Relaxed structures from a DFT study of the etch step (*Si)3Si• + HCl(g) → (*Si)3SiCl + H(g) (the dangling bond taking Cl from HCl) on Si(111), with one F on each top Si atom

They can include metastable forms and reference structures, such as a clean host or a free molecule. Learned potentials proposed many of the starting structures, and made any amorphous part.

A slab (ClF8H10Si54, net moment 1 μB), relaxed in r2SCAN+rVV10 with the first 27 atoms held:
73
Lattice="11.531 0 0 -5.7655 9.9861 0 0 0 27.5" pbc="T T F"
H 1.922 1.11 6
H 5.765 1.11 6
H 9.609 1.11 6
H 0 4.438 6
H 3.844 4.438 6
H 7.687 4.438 6
H -1.922 7.767 6
H 1.922 7.767 6
H 5.766 7.767 6
Si 1.922 1.11 7.495
Si 5.765 1.11 7.495
Si 9.609 1.11 7.495
Si 0 4.438 7.495
Si 3.844 4.438 7.495
Si 7.687 4.438 7.495
Si -1.922 7.767 7.495
Si 1.922 7.767 7.495
Si 5.766 7.767 7.495
Si 0 0 8.28
Si 3.844 0 8.28
Si 7.687 0 8.28
Si -1.922 3.329 8.28
Si 1.922 3.329 8.28
Si 5.766 3.329 8.28
Si -3.844 6.657 8.28
Si 0 6.657 8.28
Si 3.844 6.657 8.28
Si 0 0.001 10.629
Si 7.687 0 10.629
Si -1.921 3.328 10.629
Si 1.925 3.329 10.632
Si 5.762 3.329 10.631
Si -3.842 6.66 10.622
Si 0 6.658 10.625
Si 3.842 6.653 10.631
Si -1.921 9.985 10.627
Si 0.002 2.22 11.416
Si 3.845 2.212 11.422
Si 7.687 2.219 11.414
Si -1.922 5.549 11.407
Si 1.916 5.548 11.418
Si 5.773 5.551 11.408
Si -3.842 8.876 11.413
Si 0.001 8.875 11.415
Si 3.844 8.874 11.411
Si 0.001 2.221 13.774
Si 3.846 2.227 13.781
Si 7.688 2.22 13.77
Si -1.923 5.549 13.761
Si 1.927 5.54 13.779
Si 5.763 5.545 13.762
Si -3.843 8.878 13.771
Si 0.004 8.876 13.774
Si 3.844 8.876 13.767
Si 1.925 1.112 14.531
Si 5.767 1.111 14.532
Si 9.611 1.108 14.526
Si -0.004 4.44 14.53
Si 3.851 4.442 14.482
Si 7.684 4.441 14.522
Si -1.92 7.765 14.524
Si 1.927 7.759 14.528
Si 5.765 7.761 14.522
F 1.918 1.099 16.138
F 5.774 1.109 16.137
F 9.61 1.103 16.131
F 7.675 4.447 16.127
F -0.04 4.45 16.134
F 1.945 7.745 16.136
F 5.75 7.746 16.128
F -1.92 7.76 16.129
Cl 2.916 3.692 17.647
H 3.249 4.886 17.974

A slab (ClF8H10Si54, net moment 1 μB), relaxed in r2SCAN+rVV10 with the first 27 atoms held:
73
Lattice="11.531 0 0 -5.7655 9.9861 0 0 0 27.5" pbc="T T F"
H 1.922 1.11 6
H 5.765 1.11 6
H 9.609 1.11 6
H 0 4.438 6
H 3.844 4.438 6
H 7.687 4.438 6
H -1.922 7.767 6
H 1.922 7.767 6
H 5.766 7.767 6
Si 1.922 1.11 7.495
Si 5.765 1.11 7.495
Si 9.609 1.11 7.495
Si 0 4.438 7.495
Si 3.844 4.438 7.495
Si 7.687 4.438 7.495
Si -1.922 7.767 7.495
Si 1.922 7.767 7.495
Si 5.766 7.767 7.495
Si 0 0 8.28
Si 3.844 0 8.28
Si 7.687 0 8.28
Si -1.922 3.329 8.28
Si 1.922 3.329 8.28
Si 5.766 3.329 8.28
Si -3.844 6.657 8.28
Si 0 6.657 8.28
Si 3.844 6.657 8.28
Si 0.002 0.002 10.629
Si 7.687 0.002 10.627
Si -1.921 3.329 10.629
Si 1.926 3.332 10.634
Si 5.761 3.332 10.633
Si -3.844 6.657 10.625
Si 0.001 6.656 10.624
Si 3.846 6.651 10.633
Si -1.924 9.985 10.622
Si 0.003 2.221 11.416
Si 3.845 2.211 11.417
Si 7.686 2.221 11.411
Si -1.921 5.549 11.409
Si 1.919 5.552 11.425
Si 5.773 5.551 11.427
Si -3.842 8.875 11.411
Si -0.002 8.876 11.403
Si 3.845 8.875 11.405
Si 0.003 2.222 13.773
Si 3.844 2.226 13.773
Si 7.687 2.221 13.767
Si -1.921 5.546 13.765
Si 1.934 5.542 13.788
Si 5.757 5.543 13.787
Si -3.846 8.877 13.767
Si -0.005 8.88 13.756
Si 3.848 8.88 13.759
Si 1.926 1.11 14.529
Si 5.765 1.111 14.523
Si 9.609 1.111 14.523
Si 0.003 4.442 14.533
Si 3.847 4.432 14.507
Si 7.688 4.439 14.53
Si -1.922 7.766 14.52
Si 1.921 7.774 14.505
Si 5.763 7.766 14.53
F 1.923 1.105 16.133
F 5.776 1.096 16.128
F 9.604 1.098 16.127
F -0.007 4.446 16.138
F 7.704 4.428 16.134
F -1.91 7.767 16.124
F 1.914 7.814 16.124
F 5.752 7.798 16.134
H 2.833 6.544 17.426
Cl 3.498 5.489 17.736

A slab (ClF8H10Si54, net moment 1 μB), relaxed in r2SCAN+rVV10 with the first 27 atoms held:
73
Lattice="11.531 0 0 -5.7655 9.9861 0 0 0 27.5" pbc="T T F"
H 1.922 1.11 6
H 5.765 1.11 6
H 9.609 1.11 6
H 0 4.438 6
H 3.844 4.438 6
H 7.687 4.438 6
H -1.922 7.767 6
H 1.922 7.767 6
H 5.766 7.767 6
Si 1.922 1.11 7.495
Si 5.765 1.11 7.495
Si 9.609 1.11 7.495
Si 0 4.438 7.495
Si 3.844 4.438 7.495
Si 7.687 4.438 7.495
Si -1.922 7.767 7.495
Si 1.922 7.767 7.495
Si 5.766 7.767 7.495
Si 0 0 8.28
Si 3.844 0 8.28
Si 7.687 0 8.28
Si -1.922 3.329 8.28
Si 1.922 3.329 8.28
Si 5.766 3.329 8.28
Si -3.844 6.657 8.28
Si 0 6.657 8.28
Si 3.844 6.657 8.28
Si 0 0 10.629
Si 7.688 0 10.629
Si -1.922 3.329 10.629
Si 1.925 3.332 10.631
Si 5.764 3.332 10.632
Si -3.842 6.657 10.626
Si 0 6.657 10.625
Si 3.845 6.654 10.633
Si -1.922 9.984 10.622
Si 0.002 2.22 11.411
Si 3.845 2.212 11.409
Si 7.687 2.22 11.413
Si -1.92 5.548 11.414
Si 1.918 5.552 11.42
Si 5.772 5.552 11.425
Si -3.841 8.876 11.408
Si 0 8.876 11.407
Si 3.844 8.874 11.414
Si 0 2.218 13.766
Si 3.845 2.22 13.764
Si 7.687 2.219 13.769
Si -1.921 5.546 13.771
Si 1.928 5.546 13.78
Si 5.76 5.544 13.786
Si -3.842 8.876 13.763
Si 0 8.876 13.761
Si 3.843 8.876 13.771
Si 1.925 1.11 14.52
Si 5.764 1.109 14.522
Si 9.61 1.109 14.525
Si 0.005 4.436 14.527
Si 3.843 4.429 14.48
Si 7.687 4.436 14.533
Si -1.92 7.767 14.522
Si 1.92 7.768 14.53
Si 5.768 7.769 14.528
F 1.929 1.121 16.127
F 5.759 1.112 16.128
F 9.614 1.111 16.13
F 0.014 4.426 16.134
F 7.698 4.428 16.138
F -1.919 7.772 16.127
F 1.902 7.792 16.134
F 5.782 7.799 16.134
Cl 4.213 5.642 17.666
H 3.501 4.66 18.082

A slab (ClF8H10Si54, net moment 1 μB), relaxed in r2SCAN+rVV10 with the first 27 atoms held:
73
Lattice="11.531 0 0 -5.7655 9.9861 0 0 0 27.5" pbc="T T F"
H 1.922 1.11 6
H 5.765 1.11 6
H 9.609 1.11 6
H 0 4.438 6
H 3.844 4.438 6
H 7.687 4.438 6
H -1.922 7.767 6
H 1.922 7.767 6
H 5.766 7.767 6
Si 1.922 1.11 7.495
Si 5.765 1.11 7.495
Si 9.609 1.11 7.495
Si 0 4.438 7.495
Si 3.844 4.438 7.495
Si 7.687 4.438 7.495
Si -1.922 7.767 7.495
Si 1.922 7.767 7.495
Si 5.766 7.767 7.495
Si 0 0 8.28
Si 3.844 0 8.28
Si 7.687 0 8.28
Si -1.922 3.329 8.28
Si 1.922 3.329 8.28
Si 5.766 3.329 8.28
Si -3.844 6.657 8.28
Si 0 6.657 8.28
Si 3.844 6.657 8.28
Si 3.844 -0.001 10.625
Si 7.688 0 10.629
Si 1.926 3.33 10.632
Si 5.762 3.33 10.632
Si 9.608 3.328 10.628
Si -3.843 6.66 10.624
Si 0.001 6.658 10.625
Si 3.844 6.654 10.632
Si 5.765 9.984 10.629
Si 0.002 2.219 11.407
Si 3.844 2.212 11.422
Si 7.686 2.219 11.412
Si -1.921 5.549 11.406
Si 1.917 5.55 11.42
Si 5.773 5.551 11.416
Si -3.841 8.877 11.413
Si 0 8.876 11.411
Si 3.844 8.874 11.416
Si 0 2.215 13.762
Si 3.845 2.227 13.781
Si 7.687 2.219 13.767
Si 1.933 5.543 13.779
Si 5.762 5.546 13.773
Si -1.926 5.551 13.761
Si -3.844 8.878 13.77
Si 0.002 8.877 13.766
Si 3.843 8.874 13.774
Si 1.923 1.113 14.53
Si 5.766 1.11 14.53
Si 9.609 1.11 14.524
Si -0.002 4.437 14.506
Si 3.851 4.438 14.493
Si 7.686 4.437 14.525
Si -1.92 7.768 14.523
Si 1.921 7.763 14.531
Si 5.767 7.764 14.53
F 1.9 1.115 16.134
F 5.776 1.107 16.134
F 9.617 1.119 16.129
F -0.024 4.428 16.126
F 7.696 4.435 16.13
F -1.914 7.759 16.127
F 1.912 7.762 16.136
F 5.768 7.765 16.134
H 1.568 4.356 17.419
Cl 2.821 4.34 17.706
